Relaxed structures from a DFT study of Br on C's site in SiC (P63mc)

They can include metastable forms and reference structures, such as a clean host or a free molecule. Learned potentials proposed many of the starting structures, and made any amorphous part.

A periodic cell (BrC47Si48, charge +3), relaxed in r2SCAN:
96
Lattice="0 0 10.0772 9.2335 5.3309 0 0 10.6619 0" pbc="T T T"
Br 9.23 5.329 1.818
C 1.557 2.698 1.887
C 4.606 2.659 1.891
C 3.078 5.33 1.875
C 6.116 5.329 1.887
C 1.557 7.964 1.887
C 4.627 7.99 1.89
C 7.675 8.029 1.887
C 3.115 10.662 1.888
C 6.155 10.663 1.875
C 9.232 10.674 1.89
C 7.674 13.294 1.887
Si 3.082 1.78 2.545
Si 4.562 4.429 2.525
Si 1.552 4.493 2.525
Si 3.112 7.069 2.524
Si 6.148 7.11 2.545
Si 4.667 9.761 2.525
Si 7.677 9.824 2.525
Si 6.117 12.4 2.525
Si 9.231 12.431 2.545
Si 7.361 4.25 2.657
Si 9.232 7.488 2.656
Si 1.867 9.583 2.657
C 3.074 1.776 4.426
C 4.607 4.438 4.413
C 7.67 4.428 4.45
C 1.538 4.451 4.412
C 3.084 7.102 4.412
C 6.156 7.106 4.426
C 9.232 7.134 4.45
C 1.561 9.76 4.45
C 4.623 9.77 4.413
C 7.692 9.782 4.413
C 6.147 12.434 4.413
C 9.232 12.441 4.426
Si -0.001 0 5.037
Si 1.564 2.692 5.064
Si 4.617 2.666 5.051
Si -0.001 5.331 5.051
Si 3.077 5.331 5.052
Si 6.119 5.34 5.064
Si 1.548 7.96 5.064
Si 4.616 7.996 5.051
Si 7.667 8.023 5.064
Si 3.113 10.672 5.064
Si 6.155 10.662 5.053
Si 7.685 13.291 5.065
C 1.544 2.684 6.927
C 4.615 2.665 6.931
C 0 5.331 6.931
C 3.077 5.331 6.933
C 6.136 5.327 6.927
C 1.552 7.982 6.927
C 4.616 7.996 6.931
C 7.688 8.015 6.927
C 3.097 10.658 6.928
C 6.155 10.662 6.933
C 7.681 13.312 6.928
C 0 0 6.951
Si 1.594 0.92 7.505
Si 7.641 6.251 7.504
Si 0.001 8.822 7.504
Si 6.148 3.549 7.557
Si 0 3.563 7.557
Si 3.088 3.562 7.564
Si 1.541 6.207 7.564
Si 4.605 6.225 7.564
Si 3.086 8.881 7.558
Si 6.145 8.893 7.564
Si 7.694 11.538 7.564
Si 4.629 11.556 7.564
C 1.573 0.909 9.409
C 7.662 6.239 9.409
C 0.001 8.848 9.409
Si 0.001 0.001 9.503
C 0.001 3.562 9.453
C 3.079 3.556 9.456
C 6.15 3.55 9.453
C 1.542 6.22 9.456
C 4.617 6.22 9.456
C 3.085 8.883 9.453
C 6.157 8.887 9.457
C 4.618 11.55 9.456
C 7.695 11.55 9.456
Si 1.535 2.689 10.059
Si 4.607 2.66 10.076
Si 0.001 5.341 10.076
Si 3.078 5.331 10.067
Si 6.137 5.316 10.059
Si 1.561 7.988 10.059
Si 4.625 7.992 10.076
Si 7.698 8.019 10.059
Si 3.096 10.648 10.059
Si 6.156 10.662 10.067
Si 7.673 13.319 10.059

A periodic cell (BrC47Si48, charge +1), relaxed in r2SCAN:
96
Lattice="0 0 10.0772 9.2335 5.3309 0 0 10.6619 0" pbc="T T T"
Si 4.606 2.659 0
Br 0.019 0.016 1.871
C 1.581 2.699 1.863
C 3.072 5.331 1.882
C 6.106 5.336 1.87
C 1.547 7.937 1.86
C 4.628 7.985 1.878
C 7.645 8.031 1.857
C 3.13 10.679 1.863
C 6.155 10.657 1.882
C 9.23 10.681 1.876
C 4.608 13.321 1.882
C 7.675 13.282 1.87
Si 3.08 1.777 2.509
Si 4.574 4.425 2.515
Si 1.528 4.474 2.52
Si 3.1 7.09 2.517
Si 6.15 7.108 2.508
Si 4.643 9.752 2.52
Si 7.694 9.8 2.517
Si 6.119 12.411 2.515
Si 9.231 12.435 2.509
Si 7.316 4.225 2.647
Si 9.227 7.648 2.675
Si 1.987 9.508 2.667
C 0 1.811 4.439
C 3.074 1.775 4.407
C 4.606 4.44 4.407
C 7.664 4.425 4.435
C 1.543 4.453 4.414
C -0.001 7.112 4.405
C 3.084 7.095 4.41
C 6.159 7.105 4.405
C 1.568 9.756 4.437
C 4.627 9.771 4.413
C 7.687 9.786 4.41
C 6.148 12.431 4.407
Si 0 0.001 5.002
Si 4.616 2.665 5.034
Si -0.001 5.332 5.034
Si 3.078 5.33 5.046
Si 6.124 5.339 5.049
Si 4.617 7.995 5.033
Si 6.154 10.662 5.046
Si 7.686 13.296 5.049
Si 1.56 2.688 5.053
Si 1.55 7.966 5.05
Si 7.674 8.02 5.051
Si 3.108 10.668 5.052
C 1.546 2.679 6.923
C 4.615 2.664 6.921
C 3.076 5.329 6.927
C 6.136 5.329 6.919
C 9.228 5.327 6.911
C 1.546 7.982 6.921
C 4.615 7.994 6.92
C 7.685 8.011 6.921
C 3.092 10.662 6.922
C 6.152 10.661 6.927
C 9.231 10.662 6.921
C 7.683 13.311 6.919
Si 1.57 0.906 7.502
Si 7.659 6.238 7.502
Si 9.231 14.175 7.502
Si 0 3.56 7.553
Si 3.087 3.561 7.56
Si 6.15 3.55 7.551
Si 1.54 6.206 7.557
Si 4.604 6.223 7.558
Si 3.083 8.882 7.552
Si 6.144 8.892 7.557
Si 7.691 11.537 7.558
Si 4.627 11.554 7.56
C 1.565 0.903 9.4
C 0.001 3.559 9.447
C 3.082 3.559 9.447
C 6.152 3.552 9.446
C 1.544 6.215 9.443
C 4.612 6.219 9.446
C 7.668 6.234 9.402
C 0 8.855 9.402
C 3.082 8.884 9.446
C 6.153 8.892 9.443
C 7.692 11.547 9.445
C 4.622 11.552 9.447
Si 9.232 5.331 9.615
Si 1.544 2.678 10.06
Si -0.001 5.344 10.075
Si 3.077 5.33 10.074
Si 6.137 5.327 10.059
Si 1.549 7.982 10.058
Si 4.628 7.99 10.075
Si 7.686 8.013 10.058
Si 3.091 10.661 10.06
Si 6.155 10.661 10.074
Si 7.682 13.314 10.059

A periodic cell (BrC47Si48, charge +2, atomic moments summing to 0.3 μB), relaxed in r2SCAN:
96
Lattice="0 0 10.0772 9.2335 5.3309 0 0 10.6619 0" pbc="T T T"
Si 4.607 2.66 0.004
Si -0.001 5.342 0.003
Si 4.626 7.991 0.003
C 1.57 2.7 1.879
C 4.608 2.661 1.891
C 3.076 5.332 1.881
C 6.111 5.336 1.882
C 1.55 7.946 1.876
C 4.626 7.988 1.889
C 7.659 8.032 1.878
Br 0.012 10.667 1.853
C 3.124 10.674 1.877
C 6.154 10.659 1.881
C 9.231 10.674 1.889
C 7.676 13.286 1.882
Si 3.082 1.78 2.531
Si 4.569 4.429 2.523
Si 1.543 4.484 2.526
Si 3.105 7.08 2.525
Si 6.147 7.11 2.531
Si 4.652 9.757 2.526
Si 7.682 9.812 2.524
Si 6.118 12.405 2.523
Si 9.23 12.431 2.531
Si 7.331 4.234 2.658
Si 9.229 7.563 2.667
Si 1.94 9.538 2.669
C -0.001 1.807 4.449
C 3.075 1.776 4.42
C 4.607 4.439 4.413
C 7.667 4.427 4.447
C 1.54 4.452 4.416
C 3.084 7.099 4.415
C 6.157 7.106 4.42
C 1.564 9.758 4.449
C 4.626 9.77 4.417
C 7.69 9.783 4.415
C 6.148 12.433 4.413
C 9.232 12.441 4.42
Si 0 0 5.025
Si 4.617 2.666 5.046
Si -0.001 5.33 5.046
Si 4.616 7.996 5.046
Si 1.562 2.69 5.06
Si 3.078 5.33 5.05
Si 6.122 5.34 5.061
Si 1.549 7.964 5.061
Si 7.671 8.021 5.061
Si 3.11 10.669 5.06
Si 6.155 10.663 5.05
Si 7.685 13.295 5.06
C 1.546 2.682 6.928
C 4.614 2.664 6.93
C 3.076 5.329 6.931
C 6.136 5.328 6.927
C 9.231 5.33 6.938
C 1.549 7.981 6.928
C 4.618 7.994 6.929
C 7.687 8.014 6.928
C 3.095 10.659 6.928
C 6.154 10.662 6.931
C 9.232 10.664 6.93
C 7.682 13.312 6.927
Si 1.583 0.914 7.506
Si 7.649 6.245 7.506
Si -0.001 8.833 7.506
Si 6.148 3.55 7.557
Si 0.001 3.563 7.557
Si 3.087 3.562 7.566
Si 1.542 6.205 7.564
Si 4.603 6.223 7.565
Si 3.086 8.88 7.557
Si 6.145 8.895 7.564
Si 7.691 11.537 7.566
Si 4.629 11.554 7.565
C 1.57 0.907 9.407
C 7.665 6.238 9.408
C 0 8.851 9.408
C 0.001 3.561 9.452
C 3.08 3.557 9.456
C 6.151 3.552 9.452
C 1.541 6.218 9.454
C 4.616 6.22 9.455
C 3.083 8.883 9.452
C 6.155 8.888 9.454
C 4.62 11.552 9.455
C 7.694 11.55 9.456
Si 0 0.001 9.563
Si 1.539 2.683 10.063
Si 3.077 5.331 10.072
Si 6.138 5.322 10.064
Si 1.554 7.986 10.063
Si 7.693 8.016 10.063
Si 3.093 10.654 10.063
Si 6.155 10.662 10.072
Si 7.677 13.318 10.064

A periodic cell (BrC47Si48, charge +3), relaxed in r2SCAN:
96
Lattice="0 0 10.0772 9.2335 5.3309 0 0 10.6619 0" pbc="T T T"
Si 3.087 5.341 0.003
Si 1.546 7.984 0.003
Si 4.604 7.998 0.003
Si 6.149 10.673 0.004
Si 4.631 13.329 0.003
Si 7.691 13.315 0.003
C 1.561 2.678 1.841
C 7.672 8.009 1.843
C 0 10.635 1.842
C 4.621 2.669 1.888
C 0.001 5.325 1.895
C 3.084 5.332 1.888
C 6.16 5.332 1.894
C 1.538 7.991 1.888
C 4.614 8.001 1.888
C 3.074 10.665 1.895
C 6.151 10.662 1.889
C 7.697 13.32 1.888
Si -0.001 1.776 2.071
Si 4.618 4.442 2.513
Si 1.548 4.456 2.498
Si 0 7.104 2.514
Si 3.077 7.107 2.506
Si 6.138 7.106 2.497
Si 1.546 9.759 2.498
Si 4.613 9.774 2.515
Si 7.686 9.787 2.498
Si 3.093 12.439 2.497
Si 6.155 12.438 2.507
Si 7.686 15.088 2.497
Br 0.001 1.776 4.401
C 4.627 4.447 4.411
C 1.564 4.475 4.409
C 0 7.095 4.412
C 3.078 7.108 4.4
C 6.115 7.109 4.409
C 1.556 9.736 4.409
C 4.606 9.779 4.412
C 7.672 9.806 4.41
C 3.119 12.443 4.408
C 6.156 12.438 4.4
C 7.677 15.067 4.408
Si 3.12 5.371 5.044
Si 1.554 7.942 5.044
Si 4.564 8.012 5.045
Si 6.117 10.7 5.045
Si 4.672 13.342 5.044
Si 7.682 13.272 5.044
Si 0.002 5.337 5.056
Si 6.151 5.326 5.055
Si 3.084 10.659 5.056
Si 1.891 2.868 5.182
Si 7.344 8.198 5.182
Si 0 10.256 5.181
C 0.002 5.334 6.927
C 3.088 5.337 6.926
C 6.154 5.328 6.926
C 1.542 7.986 6.926
C 4.608 8 6.927
C 3.081 10.661 6.927
C 6.149 10.668 6.927
C 4.628 13.331 6.926
C 7.695 13.317 6.926
C 1.562 2.678 6.96
C 7.672 8.009 6.959
C 0 10.635 6.959
Si 0.002 3.579 7.559
Si 3.128 3.581 7.595
Si 1.548 6.214 7.568
Si 4.621 6.227 7.569
Si 7.673 6.206 7.559
Si 0.002 8.83 7.595
Si 3.072 8.883 7.569
Si 6.11 8.912 7.597
Si 1.562 11.537 7.558
Si 7.691 11.544 7.569
Si 4.617 11.558 7.569
Si 6.165 14.213 7.569
C 0.002 3.555 9.439
C 7.696 6.219 9.439
C 1.542 11.551 9.439
C 3.105 3.569 9.457
C 1.544 6.213 9.456
C 4.624 6.226 9.457
C 0.003 8.856 9.458
C 3.072 8.887 9.457
C 6.133 8.899 9.459
C 7.695 11.543 9.457
C 4.615 11.557 9.457
C 6.166 14.217 9.456
Si 1.568 2.682 10.014
Si 7.668 8.012 10.015
Si 0.001 10.63 10.014
Si 0.002 5.333 10.075
Si 6.154 5.329 10.075
Si 3.081 10.661 10.075

A periodic cell (BrC47Si48, charge +1), relaxed in r2SCAN:
96
Lattice="0 0 10.0772 9.2335 5.3309 0 0 10.6619 0" pbc="T T T"
Si 3.079 5.337 0
Si 4.623 13.325 0
C 1.556 2.675 1.849
C 7.669 8.005 1.844
C 9.228 15.966 1.845
C 4.615 2.665 1.886
C 3.078 5.329 1.886
C 6.151 5.328 1.878
C 1.533 7.988 1.884
C 4.606 7.997 1.884
C 3.069 10.663 1.88
C 6.146 10.66 1.883
C 9.23 10.654 1.88
C 7.69 13.318 1.884
Si 9.227 7.104 2.148
Si 4.615 4.441 2.517
Si 1.538 4.455 2.504
Si 3.071 7.106 2.522
Si 6.134 7.099 2.502
Si 1.544 9.758 2.503
Si 4.605 9.774 2.515
Si 7.684 9.786 2.503
Si 3.088 12.432 2.504
Si 6.15 12.433 2.522
Si 9.228 12.429 2.515
Si 7.677 15.09 2.502
C 4.623 4.446 4.409
C 1.555 4.481 4.405
C 3.072 7.108 4.413
C 6.101 7.087 4.393
C 1.578 9.731 4.394
C 4.592 9.784 4.404
C 7.679 9.829 4.393
C 3.12 12.433 4.405
C 6.152 12.433 4.413
C 9.23 12.414 4.404
C 7.652 15.067 4.395
Br 9.197 7.09 4.458
Si 6.148 5.327 5.043
Si 3.113 5.361 5.045
Si 1.534 7.957 5.05
Si 3.074 10.655 5.045
Si 9.226 10.662 5.044
Si 4.659 13.341 5.045
Si 4.583 8.018 5.055
Si 6.119 10.676 5.051
Si 7.695 13.285 5.053
Si 1.908 2.878 5.189
Si 7.197 8.281 5.234
Si 9.232 15.434 5.229
C 3.08 5.334 6.928
C 6.149 5.327 6.923
C 1.544 7.972 6.932
C 4.585 7.992 6.936
C 3.069 10.659 6.925
C 6.137 10.68 6.933
C 9.227 10.656 6.925
C 4.621 13.327 6.927
C 7.676 13.304 6.935
C 1.554 2.674 6.963
C 7.677 7.997 6.974
C 9.225 15.976 6.973
Si 6.108 8.904 7.548
Si 3.112 3.574 7.571
Si 1.544 6.208 7.564
Si 4.609 6.229 7.561
Si 7.681 6.212 7.556
Si 3.063 8.872 7.564
Si 9.229 8.887 7.553
Si 1.539 11.545 7.553
Si 7.677 11.544 7.564
Si 4.61 11.56 7.564
Si 6.161 14.204 7.561
Si 9.226 14.165 7.55
C 1.534 0.886 9.44
C 7.684 6.213 9.442
C 6.127 8.897 9.44
C 9.23 8.882 9.44
C 9.23 14.184 9.442
C 3.097 3.564 9.452
C 1.536 6.208 9.453
C 4.614 6.223 9.453
C 3.065 8.885 9.455
C 7.688 11.539 9.455
C 4.605 11.553 9.454
C 6.158 14.211 9.453
Si 1.556 2.675 10.022
Si 7.661 8.007 10.016
Si 9.226 15.959 10.016
Si 6.146 5.325 10.067
Si 1.534 7.983 10.074
Si 4.602 7.999 10.074
Si 3.073 10.659 10.069
Si 6.142 10.664 10.074
Si 9.229 10.659 10.069
Si 7.689 13.312 10.074

A periodic cell (BrC47Si48, charge +1, atomic moments summing to 0.7 μB), relaxed in r2SCAN:
96
Lattice="0 0 10.0772 9.2335 5.3309 0 0 10.6619 0" pbc="T T T"
Si 0 1.776 1.857
C 1.593 2.696 1.855
C 0.003 5.324 1.883
C 3.087 5.336 1.883
C 6.162 5.333 1.883
C 1.542 7.988 1.881
C 4.61 8 1.881
C 7.644 8.027 1.852
C 0.002 10.601 1.853
C 3.074 10.666 1.883
C 6.15 10.667 1.881
C 4.627 13.331 1.883
C 7.696 13.318 1.882
Si 4.621 4.444 2.508
Si 1.552 4.45 2.499
Si 0.001 7.103 2.507
Si 3.079 7.108 2.508
Si 6.142 7.112 2.498
Si 1.542 9.758 2.497
Si 4.613 9.775 2.507
Si 7.684 9.783 2.497
Si 3.091 12.445 2.499
Si 6.157 12.438 2.508
Si 7.692 15.089 2.498
C 4.624 4.446 4.404
C 1.561 4.482 4.406
C 0.003 7.096 4.402
C 3.079 7.11 4.404
C 6.109 7.097 4.401
Br 9.218 7.101 4.383
C 1.575 9.735 4.4
C 4.607 9.781 4.402
C 7.681 9.823 4.399
C 3.123 12.436 4.405
C 6.158 12.437 4.403
C 7.665 15.068 4.402
Si 0.001 5.34 5.042
Si 6.15 5.326 5.042
Si 3.115 5.364 5.04
Si 1.548 7.957 5.042
Si 4.582 8.014 5.045
Si 3.087 10.657 5.042
Si 6.127 10.686 5.043
Si 4.664 13.341 5.04
Si 7.692 13.285 5.044
Si 1.88 2.861 5.175
Si 7.301 8.227 5.195
Si 0.005 10.216 5.191
C 0.002 5.336 6.915
C 3.086 5.337 6.922
C 6.151 5.327 6.915
C 1.546 7.982 6.924
C 4.602 7.998 6.927
C 3.084 10.659 6.915
C 6.147 10.675 6.926
C 4.628 13.33 6.922
C 7.69 13.313 6.926
C 1.56 2.677 6.957
C 7.679 8.005 6.963
C 0 10.642 6.962
Si 0.003 3.574 7.55
Si 1.558 11.541 7.549
Si 3.119 3.576 7.581
Si 1.549 6.214 7.563
Si 4.618 6.229 7.561
Si 7.678 6.208 7.552
Si 0.002 8.839 7.572
Si 3.073 8.88 7.563
Si 6.118 8.907 7.57
Si 7.689 11.547 7.563
Si 4.618 11.559 7.564
Si 6.165 14.21 7.561
C 0.003 3.576 9.421
C 3.093 3.561 9.448
C 7.676 6.207 9.422
C 0.003 8.87 9.444
C 6.145 8.894 9.443
C 1.56 11.541 9.421
C 1.545 6.217 9.452
C 4.619 6.225 9.451
C 3.076 8.884 9.452
C 7.694 11.548 9.452
C 4.618 11.555 9.452
C 6.162 14.213 9.451
Si 0.001 0.004 10.031
Si 1.536 2.663 10.033
Si 7.699 7.994 10.031
Si 0.002 5.335 10.065
Si 3.083 5.333 10.074
Si 6.152 5.328 10.065
Si 1.54 7.993 10.072
Si 4.615 8 10.072
Si 3.083 10.66 10.065
Si 6.153 10.662 10.072
Si 4.622 13.329 10.074
Si 7.698 13.322 10.072

A periodic cell (BrC47Si48, charge -1), relaxed in r2SCAN:
96
Lattice="0 0 10.0772 9.2335 5.3309 0 0 10.6619 0" pbc="T T T"
Si 4.612 2.664 0.003
Si 3.077 5.325 0.003
Si 1.536 8.003 0.001
Si 4.627 8.001 -0.001
Si 6.16 10.653 -0.001
Si 7.704 13.331 0.002
Si 0.002 1.777 1.753
C 1.607 2.704 1.885
C 0.006 5.325 1.885
C 3.089 5.34 1.891
C 6.162 5.332 1.886
C 1.546 7.988 1.889
C 4.611 7.999 1.888
C 7.635 8.035 1.876
C 0.004 10.588 1.879
C 3.074 10.667 1.885
C 6.153 10.67 1.887
C 4.63 13.329 1.892
C 7.695 13.317 1.89
Si 3.087 1.788 2.512
Si 1.556 4.444 2.511
Si 4.621 4.443 2.515
Si 0.003 7.104 2.514
Si 3.081 7.11 2.519
Si 6.149 7.116 2.509
Si 1.537 9.76 2.51
Si 4.615 9.776 2.512
Si 7.684 9.777 2.509
Si 6.158 12.437 2.519
Si 7.7 15.092 2.51
C 4.622 4.443 4.409
C 1.559 4.488 4.416
C 0.005 7.097 4.406
C 3.082 7.112 4.418
C 6.105 7.083 4.405
Br 9.206 7.097 4.41
C 1.589 9.734 4.407
C 4.606 9.784 4.403
C 7.691 9.839 4.402
C 3.127 12.431 4.416
C 6.158 12.434 4.418
C 7.657 15.068 4.41
Si 0.001 5.343 5.043
Si 6.148 5.324 5.043
Si 3.09 10.655 5.044
Si 3.114 5.358 5.05
Si 1.544 7.967 5.055
Si 4.602 8.021 5.062
Si 6.134 10.669 5.059
Si 4.657 13.34 5.05
Si 7.701 13.293 5.058
Si 1.874 2.857 5.18
Si 7.238 8.267 5.227
Si 0.008 10.182 5.209
C 0.002 5.34 6.916
C 3.085 5.337 6.933
C 6.148 5.324 6.915
C 1.55 7.981 6.937
C 4.595 7.994 6.943
C 3.087 10.657 6.916
C 6.148 10.684 6.94
C 4.626 13.328 6.933
C 7.688 13.312 6.939
C 1.559 2.676 6.964
C 7.684 7.999 6.977
C 9.232 15.974 6.972
Si 0.002 3.569 7.55
Si 1.554 11.543 7.549
Si 3.11 3.571 7.585
Si 1.55 6.216 7.571
Si 4.615 6.23 7.568
Si 7.681 6.21 7.554
Si 0.002 8.846 7.572
Si 3.076 8.877 7.572
Si 6.124 8.903 7.561
Si 4.62 11.56 7.573
Si 7.688 11.551 7.571
Si 6.166 14.206 7.567
C 0.004 3.6 9.407
C 7.652 6.193 9.408
C 6.159 8.887 9.446
C 1.58 11.529 9.407
C 3.077 3.552 9.457
C 1.546 6.223 9.46
C 4.614 6.221 9.459
C 0.005 8.886 9.452
C 3.082 8.883 9.462
C 4.622 11.551 9.461
C 7.697 11.553 9.462
C 6.157 14.207 9.458
Si 0 0.061 10.059
Si 1.485 2.634 10.065
Si 0.005 5.335 10.067
Si 6.151 5.325 10.066
Si 7.747 7.965 10.056
Si 3.083 10.662 10.067

A periodic cell (BrC47Si48, atomic moments summing to 0.4 μB), relaxed in r2SCAN:
96
Lattice="0 0 10.0772 9.2335 5.3309 0 0 10.6619 0" pbc="T T T"
Si 4.62 2.667 0.001
Si 3.083 5.331 0.001
Si 1.539 7.994 0
Si 7.701 13.324 0
Si 0 1.776 1.892
C 1.594 2.696 1.861
C 0.006 5.326 1.886
C 3.088 5.337 1.889
C 6.16 5.331 1.885
C 1.545 7.987 1.888
C 4.611 8 1.886
C 7.644 8.028 1.858
C 0.003 10.6 1.859
C 3.076 10.667 1.885
C 6.152 10.668 1.886
C 4.628 13.33 1.889
C 7.696 13.318 1.888
Si 4.621 4.443 2.518
Si 1.552 4.45 2.509
Si 0.003 7.103 2.517
Si 3.082 7.109 2.523
Si 6.144 7.11 2.509
Si 1.545 9.759 2.507
Si 4.614 9.777 2.515
Si 7.687 9.784 2.507
Si 3.092 12.444 2.509
Si 6.158 12.437 2.523
Si 7.692 15.09 2.509
C 4.627 4.446 4.41
C 1.56 4.487 4.411
C 0.006 7.092 4.407
C 3.082 7.112 4.418
C 6.108 7.086 4.402
Br 9.206 7.098 4.407
C 1.587 9.734 4.402
C 4.603 9.787 4.405
C 7.69 9.836 4.398
C 3.128 12.432 4.41
C 6.159 12.435 4.418
C 7.659 15.069 4.406
Si 0.001 5.339 5.046
Si 6.151 5.327 5.045
Si 3.117 5.359 5.048
Si 3.086 10.657 5.046
Si 4.66 13.342 5.048
Si 1.545 7.964 5.054
Si 4.598 8.022 5.059
Si 6.131 10.673 5.057
Si 7.702 13.29 5.056
Si 1.893 2.868 5.183
Si 7.227 8.273 5.23
Si 0.009 10.163 5.214
C 0.001 5.334 6.924
C 3.086 5.338 6.93
C 6.153 5.328 6.923
C 1.551 7.978 6.935
C 4.594 7.993 6.94
C 3.082 10.659 6.924
C 6.146 10.685 6.938
C 4.628 13.329 6.93
C 7.686 13.312 6.937
C 1.56 2.677 6.963
C 7.684 8 6.978
C 0 10.644 6.973
Si 0.004 3.563 7.553
Si 3.115 3.574 7.573
Si 1.552 6.213 7.57
Si 4.615 6.231 7.566
Si 7.687 6.213 7.558
Si 0.001 8.841 7.559
Si 3.075 8.875 7.569
Si 6.119 8.906 7.55
Si 1.55 11.547 7.551
Si 4.619 11.563 7.571
Si 7.686 11.551 7.568
Si 6.167 14.206 7.565
C 0.003 3.577 9.427
C 3.091 3.56 9.45
C 7.673 6.205 9.43
C 0.005 8.871 9.444
C 6.147 8.895 9.44
C 1.56 11.54 9.426
C 1.545 6.216 9.459
C 4.619 6.224 9.457
C 3.077 8.885 9.46
C 7.696 11.548 9.46
C 4.617 11.555 9.46
C 6.162 14.211 9.457
Si 0 0.006 10.038
Si 1.531 2.66 10.041
Si 7.7 7.993 10.037
Si 0.003 5.334 10.071
Si 6.152 5.327 10.07
Si 4.619 8.002 10.075
Si 3.082 10.661 10.07
Si 6.154 10.66 10.076

A periodic cell (BrC47Si48, charge +2, atomic moments summing to 0.3 μB), relaxed in r2SCAN:
96
Lattice="0 0 10.0772 9.2335 5.3309 0 0 10.6619 0" pbc="T T T"
Si 3.087 5.341 0.001
Si 1.545 7.985 -0.001
Si 4.607 8 -0.001
Si 4.631 13.328 0.001
Si 7.693 13.315 0
C 1.562 2.678 1.847
C 7.674 8.009 1.844
C 0.002 10.636 1.845
C 4.622 2.669 1.887
C 0.003 5.327 1.886
C 3.085 5.332 1.887
C 6.159 5.331 1.886
C 1.539 7.992 1.885
C 4.614 8 1.885
C 3.076 10.665 1.887
C 6.153 10.662 1.885
C 7.697 13.322 1.886
Si 0 1.776 2.115
Si 4.62 4.444 2.517
Si 1.546 4.457 2.501
Si 0.001 7.104 2.515
Si 3.078 7.109 2.514
Si 6.14 7.104 2.5
Si 1.55 9.76 2.501
Si 4.614 9.775 2.515
Si 7.69 9.789 2.5
Si 3.095 12.436 2.501
Si 6.156 12.437 2.514
Si 7.684 15.091 2.5
C 4.626 4.447 4.412
C 1.561 4.481 4.406
C 0.003 7.094 4.409
C 3.079 7.111 4.406
C 6.111 7.098 4.401
Br 9.216 7.099 4.429
C 1.574 9.736 4.401
C 4.606 9.782 4.408
C 7.681 9.822 4.4
C 3.122 12.437 4.406
C 6.158 12.437 4.406
C 7.666 15.069 4.402
Si 0.002 5.339 5.05
Si 6.151 5.327 5.049
Si 3.118 5.367 5.044
Si 1.549 7.953 5.046
Si 4.578 8.015 5.05
Si 3.086 10.658 5.05
Si 6.124 10.69 5.047
Si 4.668 13.342 5.044
Si 7.691 13.281 5.049
Si 1.909 2.878 5.188
Si 7.27 8.244 5.208
Si 0.004 10.179 5.206
C 0.002 5.332 6.926
C 3.087 5.337 6.927
C 6.154 5.329 6.926
C 1.546 7.983 6.929
C 4.602 7.998 6.931
C 3.08 10.661 6.926
C 6.148 10.675 6.93
C 4.627 13.33 6.927
C 7.69 13.313 6.931
C 1.561 2.677 6.963
C 7.679 8.005 6.969
C 0.001 10.642 6.968
Si 0.003 3.57 7.556
Si 3.123 3.579 7.584
Si 1.55 6.214 7.565
Si 4.618 6.229 7.564
Si 7.681 6.21 7.557
Si 0.002 8.835 7.574
Si 3.072 8.88 7.566
Si 6.114 8.909 7.572
Si 1.556 11.543 7.556
Si 7.688 11.546 7.566
Si 4.619 11.56 7.565
Si 6.166 14.209 7.564
C 1.542 0.89 9.44
C 0.004 3.554 9.44
C 7.695 6.218 9.44
C 6.134 8.9 9.449
C 3.106 3.569 9.456
C 1.544 6.212 9.454
C 4.624 6.226 9.454
C 0.003 8.856 9.45
C 3.073 8.888 9.455
C 7.696 11.543 9.455
C 4.614 11.556 9.454
C 6.165 14.216 9.454
Si 1.567 2.681 10.019
Si 7.669 8.011 10.015
Si 0.001 10.63 10.016
Si 0.003 5.332 10.071
Si 6.155 5.329 10.071
Si 3.081 10.662 10.072
Si 6.149 10.671 10.076
